Relaxed structures: Fm-3m BaO(100) on P21/c LaTaO4(100)

6 cells of BaO(100) on 2 of LaTaO4(100), with [011] along [001]; the film is strained by +0.0% and −5.0% in the plane and +1.9% along its normal. The learned potential PET-MAD placed the film on the substrate, for up to three pairs of terminations. DFT then relaxed up to 6 Å on each side of the interface, with the rest of the substrate held and the rest of the film rigid, and the same atoms of each slab alone.

The strained slab of Fm-3m BaO(100) alone (42 Ba and 42 O atoms), relaxed in r2SCAN+rVV10:
84
Lattice="0 7.7989 0 -11.1223 0 0 0 0 30.24" pbc="T T F"
Ba -8.495 2.809 6.703
Ba -4.788 2.808 6.703
Ba -1.08 2.809 6.703
Ba -8.494 6.708 6.703
Ba -4.787 6.708 6.703
Ba -1.079 6.708 6.703
O -10.351 0.858 6.865
O -6.643 0.857 6.865
O -2.936 0.856 6.865
O -10.35 4.756 6.865
O -6.643 4.756 6.865
O -2.936 4.757 6.865
O -8.496 2.809 9.391
O -4.788 2.809 9.389
O -1.081 2.809 9.389
O -8.495 6.709 9.388
O -4.788 6.709 9.391
O -1.081 6.709 9.39
Ba -10.348 0.859 9.49
Ba -6.641 0.859 9.49
Ba -2.933 0.859 9.489
Ba -10.349 4.758 9.489
Ba -6.641 4.758 9.491
Ba -2.934 4.758 9.49
O -10.348 0.86 12.315
O -6.641 0.86 12.315
O -2.933 0.86 12.315
Ba -8.495 2.809 12.315
Ba -4.787 2.809 12.315
Ba -1.08 2.809 12.315
O -10.348 4.759 12.315
O -6.641 4.759 12.315
O -2.933 4.759 12.315
Ba -8.495 6.709 12.315
Ba -4.787 6.709 12.315
Ba -1.08 6.709 12.315
Ba -10.348 0.86 15.125
Ba -6.641 0.86 15.125
Ba -2.933 0.86 15.125
O -8.495 2.809 15.125
O -4.787 2.809 15.125
O -1.08 2.809 15.125
Ba -10.348 4.759 15.125
Ba -6.641 4.759 15.125
Ba -2.933 4.759 15.125
O -8.495 6.709 15.125
O -4.787 6.709 15.125
O -1.08 6.709 15.125
O -10.348 0.86 17.936
O -6.641 0.86 17.936
O -2.933 0.86 17.936
Ba -8.495 2.809 17.936
Ba -4.787 2.809 17.936
Ba -1.08 2.809 17.936
O -10.348 4.759 17.936
O -6.641 4.759 17.936
O -2.933 4.759 17.936
Ba -8.495 6.709 17.936
Ba -4.787 6.709 17.936
Ba -1.08 6.709 17.936
Ba -10.345 0.861 20.76
Ba -6.637 0.861 20.76
Ba -2.93 0.861 20.76
O -8.496 2.812 20.829
O -4.789 2.812 20.829
O -1.081 2.812 20.829
Ba -10.345 4.761 20.76
Ba -6.637 4.761 20.76
Ba -2.93 4.761 20.76
O -8.496 6.712 20.829
O -4.789 6.712 20.829
O -1.081 6.712 20.829
O -10.35 0.853 23.381
O -6.643 0.853 23.381
O -2.935 0.853 23.381
O -10.35 4.753 23.381
O -6.643 4.753 23.381
O -2.935 4.753 23.381
Ba -8.493 2.807 23.553
Ba -4.785 2.807 23.553
Ba -1.078 2.807 23.553
Ba -8.493 6.706 23.553
Ba -4.785 6.706 23.553
Ba -1.078 6.706 23.553
